Relaxed structures: Pnma ZrPtGe(001) on P63/mmc Ti(0001)

2 cells of ZrPtGe(001) on 7 of Ti(0001), with [1-10] along [5-4-10]; the film is strained by +0.5% and −2.5% in the plane and +1.1% along its normal. The learned potential PET-MAD placed the film on the substrate, for up to three pairs of terminations. DFT then relaxed up to 6 Å on each side of the interface, with the rest of the substrate held and the rest of the film rigid, and the same atoms of each slab alone.

The interface (12 Ge, 12 Pt, 35 Ti and 12 Zr atoms), relaxed in r2SCAN+rVV10:
71
Lattice="-1.465 7.6124 0 -5.86 -5.0749 0 0 0 34.56" pbc="T T F"
Ti -5.869 -1.69 6.523
Ti -2.939 -1.69 6.523
Ti -4.404 0.847 6.523
Ti -1.474 0.847 6.523
Ti -5.869 3.385 6.523
Ti -2.939 3.385 6.523
Ti -1.474 5.922 6.523
Ti -5.86 -3.384 8.694
Ti -4.395 -0.847 8.694
Ti -1.465 -0.847 8.694
Ti -5.86 1.691 8.694
Ti -2.93 1.691 8.694
Ti -4.395 4.228 8.694
Ti -1.465 4.228 8.694
Ti -5.86 -1.692 11.054
Ti -2.93 -1.692 11.054
Ti -4.395 0.846 11.054
Ti -1.465 0.846 11.054
Ti -5.86 3.383 11.054
Ti -2.93 3.383 11.054
Ti -1.465 5.921 11.054
Ti -5.884 1.68 13.118
Ti -3.076 1.596 13.232
Ti -4.26 4.323 13.195
Ti -6.128 -3.373 13.399
Ti -1.283 4.315 13.361
Ti -4.337 -1.017 13.553
Ti -1.378 -0.907 13.712
Ti -5.622 3.496 15.165
Ti -2.785 3.252 15.388
Ti -5.639 0.612 15.482
Ti -2.927 0.53 15.772
Ti -5.82 -2.089 15.916
Ti -2.824 -2.039 16.16
Ti -0.384 0.047 16.265
Pt -1.668 4.923 16.966
Pt -4.52 2.343 17.109
Pt -1.744 2.088 17.734
Pt -4.718 -0.425 17.831
Ge -6.493 1.623 18.444
Ge -3.559 4.2 18.437
Zr -4.833 -3.204 18.646
Zr -1.943 -0.66 18.783
Zr -4.066 1.822 19.94
Zr -1.149 4.343 19.87
Ge -4.294 -0.903 20.329
Ge -1.35 1.645 20.294
Pt -6.99 2.227 20.807
Pt -4.064 4.763 20.82
Pt -5.333 -2.661 21.791
Pt -2.39 -0.118 21.796
Ge -5.092 2.988 22.242
Ge -2.151 5.52 22.225
Zr -5.295 0.266 22.681
Zr -2.365 2.803 22.681
Zr -3.067 -2.313 23.806
Zr -0.137 0.225 23.806
Ge -5.803 -2.11 24.181
Ge -2.873 0.427 24.181
Pt -4.618 2.44 24.676
Pt -1.688 4.978 24.676
Pt -4.806 -0.302 25.544
Pt -1.876 2.236 25.544
Ge -6.552 1.711 26.345
Ge -3.622 4.248 26.345
Zr -4.889 -3.169 26.591
Zr -1.959 -0.632 26.591
Zr -3.999 1.722 27.423
Zr -1.069 4.259 27.423
Ge -4.302 -0.885 28.075
Ge -1.372 1.653 28.075

The strained slab of Pnma ZrPtGe(001) alone (12 Ge, 12 Pt and 12 Zr atoms), relaxed in r2SCAN+rVV10:
36
Lattice="-1.465 7.6124 0 -5.86 -5.0749 0 0 0 24" pbc="T T F"
Pt -4.451 2.24 6.599
Pt -1.521 4.778 6.599
Ge -6.733 1.915 7.204
Ge -3.802 4.452 7.204
Pt -4.752 -0.367 7.42
Pt -1.822 2.171 7.42
Zr -4.944 -3.114 8.057
Zr -2.014 -0.576 8.057
Zr -4.121 1.858 9.166
Zr -1.191 4.396 9.166
Ge -4.293 -0.911 9.755
Ge -1.363 1.627 9.755
Pt -6.95 2.161 9.887
Pt -4.02 4.698 9.887
Pt -5.326 -2.681 11.112
Pt -2.396 -0.144 11.112
Ge -5.129 3.021 11.52
Ge -2.199 5.559 11.52
Zr -5.332 0.298 11.993
Zr -2.402 2.836 11.993
Zr -3.104 -2.28 13.118
Zr -0.174 0.257 13.118
Ge -5.839 -2.078 13.492
Ge -2.909 0.46 13.492
Pt -4.655 2.473 13.988
Pt -1.725 5.01 13.988
Pt -4.843 -0.269 14.856
Pt -1.913 2.268 14.856
Ge -6.588 1.744 15.656
Ge -3.658 4.281 15.656
Zr -4.926 -3.136 15.903
Zr -1.996 -0.599 15.903
Zr -4.036 1.754 16.735
Zr -1.106 4.292 16.735
Ge -4.339 -0.852 17.387
Ge -1.409 1.686 17.387

The strained slab of Pnma ZrPtGe(001) alone (12 Ge, 12 Pt and 12 Zr atoms), relaxed in r2SCAN+rVV10:
36
Lattice="-1.465 7.6124 0 -5.86 -5.0749 0 0 0 24" pbc="T T F"
Pt -3.759 0.132 6.939
Ge -5.468 2.109 6.943
Pt -0.829 2.67 6.939
Ge -2.538 4.646 6.943
Zr -3.78 -2.8 7.584
Zr -0.85 -0.263 7.584
Zr -6.035 -0.198 8.575
Zr -3.105 2.339 8.575
Ge -6.16 -3.014 9.205
Ge -3.23 -0.476 9.205
Pt -5.926 2.634 9.498
Pt -2.995 5.171 9.498
Pt -4.265 -2.243 10.561
Pt -1.335 0.295 10.561
Ge -6.968 0.878 11.003
Ge -4.038 3.416 11.003
Zr -4.252 0.704 11.455
Zr -1.322 3.241 11.455
Zr -6.452 3.243 12.543
Zr -3.522 5.78 12.543
Ge -4.766 -1.661 12.997
Ge -1.836 0.876 12.997
Pt -6.457 0.289 13.421
Pt -3.527 2.826 13.421
Pt -3.733 0.106 14.471
Pt -0.803 2.643 14.471
Ge -5.424 2.054 14.799
Ge -2.494 4.591 14.799
Zr -3.84 -2.736 15.457
Zr -0.91 -0.199 15.457
Zr -5.965 -0.28 16.412
Zr -3.035 2.257 16.412
Ge -6.213 -2.96 17.066
Ge -3.283 -0.423 17.066
Pt -5.969 2.7 17.065
Pt -3.039 5.238 17.065

The interface (12 Ge, 12 Pt, 35 Ti and 12 Zr atoms), relaxed in r2SCAN+rVV10:
71
Lattice="-1.465 7.6124 0 -5.86 -5.0749 0 0 0 35.84" pbc="T T F"
Ti -5.869 -1.69 7.111
Ti -2.939 -1.69 7.111
Ti -4.404 0.847 7.111
Ti -1.474 0.847 7.111
Ti -5.869 3.385 7.111
Ti -2.939 3.385 7.111
Ti -1.474 5.922 7.111
Ti -5.86 -3.384 9.282
Ti -4.395 -0.847 9.282
Ti -1.465 -0.847 9.282
Ti -5.86 1.691 9.282
Ti -2.93 1.691 9.282
Ti -4.395 4.228 9.282
Ti -1.465 4.228 9.282
Ti -5.86 -1.692 11.642
Ti -2.93 -1.692 11.642
Ti -4.395 0.846 11.642
Ti -1.465 0.846 11.642
Ti -5.86 3.383 11.642
Ti -2.93 3.383 11.642
Ti -1.465 5.921 11.642
Ti -5.889 -3.319 13.77
Ti -4.362 4.23 13.827
Ti -1.289 -0.871 13.859
Ti -5.811 1.708 13.865
Ti -3.035 1.589 13.952
Ti -4.514 -0.856 14.173
Ti -1.522 4.102 14.221
Ti -1.511 0.923 15.946
Ti -4.62 -3.737 15.988
Ti -2.545 -1.732 16.004
Ti -6.89 0.964 16.268
Ti -3.441 3.126 16.326
Ti -6.322 -1.79 17.023
Ti -4.102 0.204 17.053
Ge -5.406 2.328 18.013
Ge -2.471 4.871 18.037
Zr -0.887 0.075 18.531
Zr -3.748 -2.543 18.636
Zr -6.026 0.098 19.541
Zr -3.052 2.579 19.5
Ge -6.223 -2.6 19.845
Ge -3.327 -0.094 19.848
Pt -5.971 2.976 20.455
Pt -3.033 5.525 20.461
Pt -1.403 0.679 21.424
Pt -4.336 -1.856 21.451
Ge -6.995 1.215 21.898
Ge -4.062 3.746 21.867
Zr -4.254 1.019 22.307
Zr -1.327 3.554 22.307
Zr -5.03 -4.009 23.387
Zr -2.103 -1.474 23.389
Ge -4.83 -1.28 23.89
Ge -1.899 1.257 23.89
Pt -6.496 0.644 24.275
Pt -3.566 3.182 24.275
Pt -3.703 0.379 25.504
Pt -0.772 2.917 25.504
Ge -5.417 2.356 25.643
Ge -2.487 4.894 25.643
Zr -3.791 -2.486 26.218
Zr -0.861 0.052 26.218
Zr -6.073 0.156 27.368
Zr -3.143 2.693 27.368
Pt -5.9 2.916 27.965
Pt -2.97 5.454 27.965
Ge -3.459 0.097 28.161
Ge -0.529 2.634 28.161
Pt -4.125 -2.094 28.799
Pt -1.195 0.443 28.799

The strained slab of Pnma ZrPtGe(001) alone (12 Ge, 12 Pt and 12 Zr atoms), relaxed in r2SCAN+rVV10:
36
Lattice="-1.465 7.6124 0 -5.86 -5.0749 0 0 0 24" pbc="T T F"
Ge -5.449 2.406 6.649
Ge -2.519 4.943 6.649
Zr -3.697 -2.576 7.228
Zr -0.767 -0.039 7.228
Zr -6.05 0.139 8.112
Zr -3.12 2.676 8.112
Ge -6.228 -2.615 8.354
Ge -3.297 -0.078 8.356
Pt -5.982 3.023 9.127
Pt -3.052 5.561 9.127
Pt -4.331 -1.845 10.019
Pt -1.401 0.693 10.019
Ge -6.982 1.218 10.496
Ge -4.053 3.756 10.496
Zr -4.238 1.008 10.845
Zr -1.308 3.546 10.844
Zr -5.029 -3.997 11.999
Zr -2.099 -1.46 11.999
Ge -4.826 -1.275 12.479
Ge -1.896 1.263 12.479
Pt -6.492 0.65 12.865
Pt -3.562 3.187 12.865
Pt -3.699 0.385 14.094
Pt -0.769 2.922 14.094
Ge -5.413 2.362 14.233
Ge -2.483 4.899 14.233
Zr -3.787 -2.48 14.808
Zr -0.857 0.057 14.808
Zr -6.069 0.162 15.958
Zr -3.139 2.699 15.958
Pt -5.896 2.922 16.555
Pt -2.966 5.459 16.555
Ge -3.455 0.103 16.751
Ge -0.525 2.64 16.751
Pt -4.121 -2.089 17.388
Pt -1.191 0.449 17.388
